Relaxed structures: Pmmn CuTe(001) on F-43m AlP(110)

5 cells of CuTe(001) on 3 of AlP(110), with [010] along [1-10]; the film is strained by +2.6% and −3.0% in the plane and +0.1% along its normal. The learned potential PET-MAD placed the film on the substrate, for up to three pairs of terminations. DFT then relaxed up to 6 Å on each side of the interface, with the rest of the substrate held and the rest of the film rigid, and the same atoms of each slab alone.

The interface (30 Al, 20 Cu, 30 P and 20 Te atoms), relaxed in r2SCAN+rVV10:
100
Lattice="3.8633 0 0 0 16.3908 0 0 0 44.8" pbc="T T F"
P 3.858 1.223 6.715
P 3.858 6.686 6.715
P 3.858 12.15 6.715
Al 1.927 2.326 7.322
Al 1.927 7.79 7.322
Al 1.927 13.253 7.322
Al 3.863 0.003 8.737
Al 3.863 5.466 8.737
Al 3.863 10.93 8.737
P 1.93 4.099 8.832
P 1.93 9.562 8.832
P 1.93 15.026 8.832
P 0 1.342 10.73
P 0 6.806 10.73
P 0 12.269 10.73
Al 1.933 2.717 10.769
Al 1.933 8.181 10.769
Al 1.933 13.644 10.769
Al 0 0 12.677
P 1.932 4.098 12.677
Al 0 5.464 12.677
P 1.932 9.561 12.677
Al 0 10.927 12.677
P 1.932 15.025 12.677
P 0 1.366 14.609
Al 1.932 2.732 14.609
P 0 6.83 14.609
Al 1.932 8.195 14.609
P 0 12.293 14.609
Al 1.932 13.659 14.609
Al 0 0 16.54
P 1.932 4.098 16.54
Al 0 5.464 16.54
P 1.932 9.561 16.54
Al 0 10.927 16.54
P 1.932 15.025 16.54
P 0 1.366 18.472
Al 1.932 2.732 18.472
P 0 6.83 18.472
Al 1.932 8.195 18.472
P 0 12.293 18.472
Al 1.932 13.659 18.472
P 1.933 4.088 20.419
Al 0.001 5.468 20.412
P 1.933 9.532 20.424
Al 0.001 10.907 20.386
P 1.932 15.015 20.402
Al 0.001 16.385 20.382
P 0.002 1.374 22.32
P 0.002 12.316 22.306
Al 1.933 2.746 22.396
P 0.002 6.837 22.38
Al 1.934 8.217 22.426
Al 1.933 13.677 22.371
Al 0.002 16.01 23.841
Al 0.002 10.642 23.914
Al 0.002 5.11 23.964
P 1.934 3.926 24.423
P 1.934 9.48 24.415
P 1.933 14.87 24.396
Te 0.002 12.08 27.241
Te 0.002 2.2 27.288
Te 0.002 5.635 27.285
Te 0.002 8.74 27.357
Te 0.002 15.414 27.427
Cu 1.934 12.039 28.94
Cu 1.934 2.306 28.992
Cu 1.934 5.511 28.977
Cu 1.934 8.806 29.056
Cu 1.934 15.368 29.116
Cu 0.002 3.881 29.397
Cu 0.002 10.442 29.418
Cu 0.002 13.663 29.432
Cu 0.002 0.7 29.491
Cu 0.002 7.176 29.503
Te 1.934 3.937 31.118
Te 1.934 10.463 31.131
Te 1.934 13.665 31.13
Te 1.934 0.649 31.176
Te 1.934 7.126 31.178
Te 0.003 2.253 34.394
Te 0.003 5.532 34.394
Te 0.003 8.81 34.394
Te 0.003 12.088 34.394
Te 0.003 15.366 34.394
Cu 1.936 2.259 36.104
Cu 1.936 5.537 36.104
Cu 1.936 8.815 36.104
Cu 1.936 12.093 36.104
Cu 1.936 15.371 36.104
Cu 0.002 0.615 36.518
Cu 0.002 3.893 36.518
Cu 0.002 7.171 36.518
Cu 0.002 10.45 36.518
Cu 0.002 13.728 36.518
Te 1.932 0.612 38.237
Te 1.932 3.89 38.237
Te 1.932 7.168 38.237
Te 1.932 10.447 38.237
Te 1.932 13.725 38.237

The strained slab of Pmmn CuTe(001) alone (20 Cu and 20 Te atoms), relaxed in r2SCAN+rVV10:
40
Lattice="3.8633 0 0 0 16.3908 0 0 0 24" pbc="T T F"
Te 0.001 2.255 6.571
Te 0.001 5.534 6.571
Te 0.001 8.812 6.571
Te 0.001 12.09 6.571
Te 0.001 15.368 6.571
Cu 1.932 2.256 8.278
Cu 1.932 5.534 8.278
Cu 1.932 8.812 8.278
Cu 1.932 12.09 8.278
Cu 1.932 15.368 8.278
Cu 0.001 0.617 8.694
Cu 0.001 3.895 8.694
Cu 0.001 7.173 8.694
Cu 0.001 10.451 8.694
Cu 0.001 13.729 8.694
Te 1.933 0.617 10.394
Te 1.933 3.895 10.394
Te 1.933 7.173 10.394
Te 1.933 10.451 10.394
Te 1.933 13.729 10.394
Te 0.004 2.259 13.561
Te 0.004 5.537 13.561
Te 0.004 8.815 13.561
Te 0.004 12.093 13.561
Te 0.004 15.371 13.561
Cu 1.937 2.264 15.271
Cu 1.937 5.542 15.271
Cu 1.937 8.82 15.271
Cu 1.937 12.098 15.271
Cu 1.937 15.376 15.271
Cu 0.003 0.62 15.685
Cu 0.003 3.898 15.685
Cu 0.003 7.177 15.685
Cu 0.003 10.455 15.685
Cu 0.003 13.733 15.685
Te 1.934 0.617 17.405
Te 1.934 3.896 17.405
Te 1.934 7.174 17.405
Te 1.934 10.452 17.405
Te 1.934 13.73 17.405
